Relaxed surfaces of BeCd2Te3 (Cc)

Miller indices refer to the conventional cell with roughly a = 7.6 Å, b = 13.2 Å, c = 7.6 Å, beta = 109.5°. A slab's termination, or an adsorbate's site, needn't be the most stable one. Unless it was free, the lattice is the bulk crystal's, which may come from another functional.

A (010) slab (4 Be, 8 Cd and 12 Te atoms), relaxed in r2SCAN+rVV10:
24
Lattice="7.513 0 0 2.3879 7.184 0 0 0 25.9057" pbc="T T F"
Te 7.161 2.83 7.064
Te 4.921 6.079 7.168
Cd 0.199 0.232 7.915
Be 5.145 3.812 7.88
Te 3.661 2.732 9.382
Cd 8.476 3.526 9.44
Cd 5.933 7.092 9.587
Te 8.604 6.283 9.972
Te 7.335 2.411 11.798
Cd 4.764 3.576 11.854
Te 4.579 6.399 12.005
Be 9.7 7.148 11.989
Te 8.335 6.399 13.901
Be 5.943 7.148 13.916
Te 3.579 2.411 14.108
Cd 8.52 3.576 14.052
Te 4.847 6.283 15.934
Cd 9.69 7.092 16.319
Te 7.417 2.732 16.524
Cd 4.719 3.526 16.466
Cd 3.955 0.232 17.991
Be 1.388 3.812 18.026
Te 8.677 6.079 18.737
Te 3.405 2.83 18.842

A (101) slab (10 Be, 20 Cd and 30 Te atoms), relaxed in r2SCAN+rVV10 with the first 12 atoms held:
60
Lattice="12.2327 0 0 0 13.2858 0 0 0 23.6411" pbc="T T F"
Te 10.566 0.88 11.602
Te 4.449 5.763 11.602
Cd 12.128 3.218 11.831
Cd 6.012 3.425 11.831
Be 6.022 7.656 11.792
Cd 12.169 7.79 11.798
Cd 6.053 12.138 11.798
Be 12.138 12.273 11.792
Te 4.665 9.69 11.851
Te 10.781 10.239 11.851
Te 4.406 1.121 12.039
Te 10.522 5.522 12.039
Te 4.501 0.86 7.131
Te 10.618 5.783 7.131
Te 10.664 9.593 7.15
Te 4.548 10.335 7.15
Te 10.271 1.097 7.374
Te 4.155 5.546 7.374
Cd 5.614 3.261 7.921
Cd 11.731 3.382 7.921
Be 11.812 7.662 7.948
Cd 5.535 7.88 7.908
Cd 11.651 12.049 7.908
Be 5.695 12.267 7.948
Te 1.46 7.583 9.433
Te 7.577 12.346 9.433
Be 9.104 1.025 9.511
Cd 3.089 1.115 9.54
Cd 9.206 5.528 9.54
Be 2.988 5.618 9.511
Cd 3.059 9.948 9.518
Cd 9.176 9.981 9.518
Te 7.771 3.092 9.64
Te 1.655 3.551 9.64
Te 7.492 7.744 9.846
Te 1.375 12.184 9.846
Te 7.525 7.539 13.754
Te 1.408 12.39 13.754
Be 2.944 1.022 14.032
Be 9.061 5.621 14.032
Cd 9.2 1.119 14.119
Te 1.622 3.097 14.059
Te 7.738 3.546 14.059
Cd 3.083 5.524 14.119
Cd 9.117 9.854 14.148
Cd 3 10.075 14.148
Te 1.351 7.774 14.242
Te 7.467 12.155 14.242
Be 11.648 7.759 15.616
Be 5.532 12.17 15.616
Cd 5.545 3.239 15.737
Cd 11.661 3.404 15.737
Cd 5.627 7.808 15.771
Cd 11.743 12.121 15.771
Te 4.227 0.823 16.103
Te 10.343 5.82 16.103
Te 10.628 9.693 16.52
Te 4.512 10.236 16.52
Te 10.434 1.106 16.653
Te 4.318 5.537 16.653

A (33-1) slab (10 Be, 20 Cd and 30 Te atoms), relaxed in r2SCAN+rVV10 with the first 12 atoms held:
60
Lattice="7.6457 0 0 0.2283 21.3922 0 0 0 23.5696" pbc="T T F"
Te 4.986 2.718 11.574
Te 7.698 20.218 11.63
Cd 2.285 3.487 11.766
Cd 7.35 7.054 11.806
Te 4.623 13.419 11.846
Be 7.591 17.726 11.758
Cd 5.104 21.317 11.78
Cd 4.811 10.623 11.882
Be 2.293 14.162 11.851
Te 2.168 16.657 11.855
Te 2.407 6.293 11.981
Te 7.518 9.858 11.995
Te 2.768 16.844 6.97
Te 2.043 6.314 7.205
Te 5.313 12.918 7.157
Te 5.059 2.883 7.388
Te 7.345 9.478 7.358
Te 7.859 20.657 7.396
Cd 2.988 14.243 7.852
Cd 0.423 17.954 7.892
Cd 5.12 0.204 8.022
Cd 2.503 3.714 8.01
Be 7.661 7.204 8.044
Be 5.397 10.69 7.987
Te 3.786 9.741 9.424
Be 6.146 3.44 9.496
Te 6.242 5.936 9.477
Cd 3.585 6.943 9.474
Cd 1.091 10.569 9.534
Cd 6.172 14.112 9.561
Cd 3.586 17.629 9.557
Be 1.102 21.264 9.578
Te 0.737 2.374 9.681
Te 3.434 20.464 9.654
Te 1.232 13.362 9.804
Te 6.331 16.932 9.786
Te 6.333 16.976 13.738
Te 1.182 13.112 13.79
Te 5.825 6.347 14.045
Te 3.35 9.552 14.045
Be 1.094 10.611 14.025
Cd 5.945 3.56 14.12
Be 3.482 7.053 14.081
Cd 6.203 14.165 14.11
Cd 3.617 17.7 14.111
Te 3.753 20.54 14.135
Cd 1.034 21.338 14.088
Te 1.002 2.752 14.16
Be 4.941 0.295 15.642
Be 2.64 3.716 15.558
Cd 0.23 7.364 15.61
Cd 5.206 10.871 15.64
Cd 2.666 14.459 15.705
Cd 7.772 18.224 15.745
Te 2.59 6.042 16.123
Te 0.141 10.051 16.192
Te 4.562 2.549 16.335
Te 7.231 20.831 16.46
Te 5.084 13.46 16.583
Te 2.477 17.06 16.603

A (22-1) slab (8 Be, 16 Cd and 24 Te atoms), relaxed in r2SCAN+rVV10 with the first 18 atoms held:
48
Lattice="7.6457 0 0 1.4016 14.4695 0 0 0 26.8847" pbc="T T F"
Te 4.982 14.293 11.185
Te 7.561 10.698 11.324
Cd 4.859 11.488 11.397
Te 2.399 6.859 11.97
Cd 7.45 7.968 11.951
Be 2.292 4.415 12.473
Te 4.515 3.373 12.731
Be 4.639 0.906 13.105
Te 6.969 0.172 13.213
Cd 8.559 11.883 13.672
Te 3.62 11.144 13.9
Cd 3.452 8.343 14.137
Te 6.155 7.617 14.426
Te 1.088 4.022 14.565
Cd 6.033 4.812 14.638
Te 3.572 0.183 15.21
Cd 0.978 1.293 15.192
Be 4.867 12.209 15.714
Te 7.73 10.236 7.08
Te 2.604 6.643 7.702
Te 5.103 2.902 7.834
Cd 5.294 10.216 8.066
Cd 7.757 7.637 8.185
Cd 2.738 4.031 8.643
Te 1.385 13.576 8.568
Cd 5.29 0.471 9.105
Be 8.62 11.282 9.175
Te 3.167 10.049 9.636
Be 3.408 7.53 9.825
Te 5.79 6.829 9.948
Cd 5.91 3.97 10.331
Te 1.014 3.324 10.656
Cd 0.84 0.47 10.867
Te 7.136 11.16 15.966
Te 1.923 7.938 16.424
Be 7.244 8.683 16.385
Cd 2.079 5.19 17.009
Te 4.749 4.341 17.077
Cd 1.409 12.672 17.395
Te 7.176 0.922 17.606
Cd 4.37 1.528 17.668
Cd 3.977 9.218 17.793
Te 3.974 11.959 17.983
Be 6.359 5.572 18.295
Te 6.319 7.967 18.514
Be 1.078 2.202 18.969
Te 0.613 4.552 19.271
Te 2.927 1.231 19.914
